Relaxed surfaces of SnBi4Po7 (P-3m1)

Miller indices refer to the conventional cell with roughly a = 4.5 Å, c = 25.2 Å. A slab's termination, or an adsorbate's site, needn't be the most stable one. Unless it was free, the lattice is the bulk crystal's, which may come from another functional.

A (0001) slab (4 Bi, 7 Po and 1 Sn atoms), relaxed in r2SCAN+rVV10 with the first 6 atoms held:
12
Lattice="4.5102 0 0 -2.2551 3.906 0 0 0 36.4257" pbc="T T F"
Bi 2.255 1.302 13.153
Po 0 2.604 14.937
Po 0 0 17.675
Bi 2.255 1.302 19.449
Po 0 2.604 21.542
Sn 0 0 23.435
Po 2.255 1.302 7.263
Bi 0 2.604 9.021
Po 0 0 11.107
Po 2.255 1.302 25.31
Bi 0 2.604 27.42
Po 0 0 29.165

A (10-13) slab (24 Bi, 42 Po and 6 Sn atoms), relaxed in r2SCAN+rVV10 with the first 26 atoms held:
72
Lattice="9.0204 0 0 2.2551 27.3415 0 0 0 25.0472" pbc="T T F"
Sn 4.51 25.668 10.759
Sn 9.02 25.668 10.759
Po 2.255 23.399 11.124
Po 6.765 23.399 11.124
Bi 4.51 20.95 11.403
Bi 9.02 20.95 11.403
Po 4.51 15.757 11.822
Po 9.02 15.757 11.822
Po 2.255 18.789 11.819
Po 6.765 18.789 11.819
Bi 2.255 13.587 12.234
Bi 6.765 13.587 12.234
Po 4.51 11.16 12.524
Po 9.02 11.16 12.524
Bi 2.255 8.732 12.813
Bi 6.765 8.732 12.813
Po 2.255 3.531 13.228
Po 6.765 3.531 13.228
Po 4.51 6.562 13.225
Po 9.02 6.562 13.225
Bi 4.51 1.369 13.644
Bi 9.02 1.369 13.644
Po 4.51 26.262 13.923
Po 9.02 26.262 13.923
Sn 2.255 23.994 14.288
Sn 6.765 23.994 14.288
Sn 2.252 27.137 7.514
Po 4.545 25.184 7.739
Po 8.98 25.229 7.745
Bi 2.292 22.87 8.147
Po 4.458 20.529 8.21
Bi 6.762 22.509 8.208
Po 2.254 17.47 8.263
Po 6.76 17.495 8.296
Po 9.079 20.456 8.362
Bi 4.52 15.464 8.806
Bi 9.007 15.469 8.808
Po 2.253 12.842 9.08
Po 6.763 12.843 9.085
Bi 4.505 10.543 9.43
Bi 9.023 10.549 9.43
Po 4.512 5.297 9.681
Po 9.021 5.262 9.667
Po 2.251 8.324 9.689
Po 6.766 8.325 9.694
Bi 2.274 3.284 10.184
Bi 6.75 3.291 10.183
Po 9.029 0.55 10.424
Po 4.508 0.506 10.549
Po 4.512 21.813 14.498
Po 9.012 21.77 14.623
Bi 2.271 19.029 14.865
Bi 6.746 19.035 14.863
Po 2.254 13.995 15.353
Po 6.769 13.995 15.358
Po 4.508 17.023 15.367
Po 9.02 17.057 15.38
Bi 4.515 11.776 15.617
Bi 9.018 11.77 15.617
Po 2.258 9.476 15.962
Po 6.767 9.478 15.967
Bi 4.501 6.855 16.241
Bi 9.034 6.851 16.24
Po 8.962 1.864 16.685
Po 4.562 1.791 16.837
Po 2.26 4.824 16.751
Po 6.767 4.849 16.784
Bi 4.514 27.152 16.839
Bi 8.983 26.791 16.9
Po 2.295 24.433 17.302
Po 6.731 24.477 17.308
Sn 9.024 22.524 17.533

A (10-14) slab (16 Bi, 28 Po and 4 Sn atoms), relaxed in r2SCAN+rVV10 with the first 24 atoms held:
48
Lattice="4.5102 0 0 0 29.2293 0 0 0 24.8073" pbc="T T F"
Po 2.255 2.781 10.531
Po 0 15.088 10.612
Bi 0 0.585 10.683
Bi 2.255 7.994 10.747
Po 2.255 27.35 10.665
Po 0 10.439 10.753
Bi 2.255 12.884 10.759
Bi 0 20.293 10.823
Po 2.255 22.757 10.841
Sn 0 25.054 10.753
Po 0 5.79 10.894
Po 2.255 18.097 10.975
Po 0 0.693 13.832
Po 2.255 13 13.913
Bi 0 5.906 14.048
Po 0 25.262 13.966
Bi 2.255 27.726 13.984
Po 2.255 8.351 14.054
Bi 0 10.796 14.06
Bi 2.255 18.205 14.124
Po 0 20.669 14.142
Sn 2.255 22.966 14.054
Po 2.255 3.702 14.195
Po 0 16.009 14.276
Po 2.255 17.282 7.342
Po 0 0.301 7.381
Po 0 5.06 7.361
Po 2.255 12.585 7.44
Bi 2.255 3.003 7.503
Bi 0 15.235 7.568
Sn 2.255 27.469 7.614
Po 2.255 7.996 7.711
Bi 0 10.359 7.721
Po 0 24.913 7.705
Po 0 20.283 7.752
Bi 2.255 22.563 7.829
Bi 0 25.456 16.979
Bi 2.255 8.432 17.087
Po 0 10.794 17.096
Po 2.255 23.106 17.102
Po 2.255 27.736 17.055
Bi 2.255 3.555 17.24
Sn 0 20.551 17.193
Bi 0 15.787 17.305
Po 0 6.205 17.367
Po 2.255 13.73 17.446
Po 2.255 18.49 17.426
Po 0 1.508 17.465

A (10-12) slab (12 Bi, 21 Po and 3 Sn atoms), relaxed in r2SCAN+rVV10 with the first 12 atoms held:
36
Lattice="4.5102 0 0 0 25.909 0 0 0 25.0151" pbc="T T F"
Bi 0 8.234 10.954
Po 2.255 21.356 11.007
Bi 0 18.968 11.618
Po 2.255 6.14 11.658
Po 0 3.137 12.074
Po 2.255 16.883 12.324
Po 0 13.881 12.74
Bi 2.255 1.052 12.78
Bi 2.255 11.787 13.443
Po 0 24.574 13.39
Po 0 9.421 14.061
Sn 2.255 22.376 14.061
Po 0 22.739 7.307
Bi 2.255 9.151 7.438
Po 0 7.127 7.973
Bi 2.255 20.598 8.103
Po 2.255 4.287 8.183
Po 0 18.258 8.678
Po 2.255 15.303 9.039
Bi 0 2.421 9.108
Bi 0 13.358 9.715
Po 2.255 25.827 9.784
Po 2.255 10.524 10.065
Sn 0 23.68 10.117
Bi 2.255 6.857 14.85
Po 0 20.253 14.762
Bi 2.255 17.419 15.331
Po 0 4.89 15.536
Po 2.255 2.006 15.888
Po 0 15.446 15.962
Bi 0 25.834 16.167
Po 2.255 12.594 16.318
Bi 0 10.179 16.983
Po 2.255 23.289 17.145
Sn 0 21.273 17.541
Po 2.255 8.148 17.747
